Relaxed structures: In0.125Ga0.875As/In0.125Al0.875As on InP(001)

Each layer is strained to the substrate's lattice, and an alloy is one quasirandom cell.

A superlattice of the two layers (Al20As48Ga20In8), relaxed in r2SCAN:
96
Lattice="8.3226 0 0 0 8.3226 0 0 0 33.2356" pbc="T T T"
Ga 0.042 4.211 0.69
Ga 4.123 4.202 0.744
In 0.036 8.282 0.677
Ga 4.114 8.277 0.708
As 6.255 4.263 2.013
As 2.071 4.187 2.145
As 6.15 8.222 2.07
As 2.162 8.304 2.202
Ga 2.093 2.094 3.516
In 6.232 2.095 3.481
Ga 2.092 6.233 3.545
Ga 6.227 6.23 3.494
As 0.085 2.077 4.935
As 4.17 6.231 4.896
As 8.312 6.246 4.875
As 4.077 2.09 4.955
Ga 0.013 4.173 6.259
Ga 4.148 4.173 6.265
Ga 0.013 8.31 6.266
Ga 4.148 8.31 6.273
As 6.245 0.003 7.619
As 2.092 4.173 7.62
As 6.23 4.158 7.597
As 2.077 8.311 7.641
Ga 2.092 2.094 8.98
Ga 6.229 2.094 8.973
Ga 2.092 6.23 8.975
Ga 6.229 6.229 8.966
As 8.319 2.165 10.303
As 0.008 6.159 10.284
As 4.15 6.25 10.343
As 4.165 2.069 10.364
Ga 0.013 4.174 11.721
Ga 4.153 4.172 11.693
Ga 4.149 8.308 11.745
In 0.013 8.313 11.758
As 6.224 4.242 13.035
As 2.106 4.152 13.092
As 2.181 0.013 13.224
As 6.141 8.23 13.168
Ga 2.13 2.123 14.546
Ga 2.121 6.204 14.493
Ga 6.196 6.194 14.53
In 6.202 2.117 14.561
As 0.02 6.137 15.802
As 0.107 2.181 15.935
As 4.134 6.212 15.942
As 4.062 2.097 16.074
Al 0.045 4.201 17.318
In 0.045 8.279 17.308
Al 4.118 8.281 17.333
Al 4.123 4.194 17.371
As 6.257 4.268 18.627
As 6.151 8.218 18.696
As 2.071 4.187 18.769
As 2.174 8.303 18.838
Al 2.092 2.095 20.134
In 6.233 2.097 20.106
Al 6.232 6.228 20.121
Al 2.092 6.231 20.171
As 4.174 6.231 21.518
As 8.312 6.244 21.499
As 0.091 2.079 21.565
As 4.071 2.089 21.583
Al 0.011 4.174 22.882
Al 4.153 4.172 22.885
Al 0.01 8.311 22.884
Al 4.153 8.31 22.888
As 6.246 0.003 24.236
As 2.092 4.172 24.236
As 6.233 4.159 24.219
As 2.078 8.314 24.252
Al 2.093 2.091 25.589
Al 6.23 2.091 25.588
Al 2.092 6.234 25.586
Al 6.23 6.233 25.584
As 8.322 2.172 26.907
As 0.009 6.152 26.888
As 4.164 2.07 26.972
As 4.151 6.253 26.954
Al 0.015 4.173 28.337
Al 4.151 4.172 28.3
In 0.017 8.314 28.366
Al 4.148 8.312 28.35
As 6.222 4.255 29.634
As 2.107 4.152 29.703
As 2.188 0.014 29.844
As 6.137 8.232 29.775
Al 2.115 6.204 31.101
Al 6.201 6.199 31.138
Al 2.121 2.125 31.153
In 6.201 2.126 31.164
As 0.018 6.143 32.397
As 0.102 2.186 32.538
As 4.133 6.215 32.53
As 4.058 2.1 32.669
